Relaxed structures: Pnma Bi2S3(100) on P4/nmm LaOF(100)

1 cell of Bi2S3(100) on 2 of LaOF(100), with [010] along [010]; the film is strained by +4.4% and +1.8% in the plane and −1.7% along its normal. The learned potential PET-MAD placed the film on the substrate, for up to three pairs of terminations. DFT then relaxed up to 6 Å on each side of the interface, with the rest of the substrate held and the rest of the film rigid, and the same atoms of each slab alone.

The strained slab of Pnma Bi2S3(100) alone (16 Bi and 24 S atoms), relaxed in r2SCAN+rVV10:
40
Lattice="4.0587 0 0 0 11.5943 0 0 0 34.56" pbc="T T F"
S 2.61 9.418 6.534
Bi 0.581 11.073 7.207
S 0.579 6.447 7.447
S 2.609 1.506 8.3
Bi 2.609 7.638 8.623
Bi 0.579 3.718 9.143
S 0.58 10.19 9.574
S 2.609 5.082 10.234
Bi 2.609 0.401 10.645
S 0.579 2.212 11.3
S 2.605 7.98 12.106
Bi 0.575 6.194 12.72
S 0.576 10.908 13.139
S 2.608 4.379 13.888
Bi 2.604 9.582 14.264
Bi 0.575 2.07 14.696
S 0.576 7.28 15.066
S 2.607 0.757 15.825
Bi 2.61 5.448 16.245
S 0.577 3.664 16.861
S 2.604 9.486 17.695
Bi 0.575 11.271 18.309
S 0.573 6.56 18.729
S 2.601 1.49 19.489
Bi 2.604 7.888 19.856
Bi 0.574 3.797 20.295
S 0.572 10.193 20.661
S 2.601 5.118 21.415
Bi 2.598 0.423 21.844
S 0.571 2.211 22.462
S 2.61 8.013 23.265
Bi 0.58 6.207 23.924
S 0.576 10.909 24.334
S 2.613 4.411 25.01
Bi 2.606 9.528 25.426
Bi 0.579 1.843 25.968
S 0.579 7.335 26.257
S 2.609 0.673 27.156
Bi 2.612 5.312 27.369
S 0.579 3.667 28.044
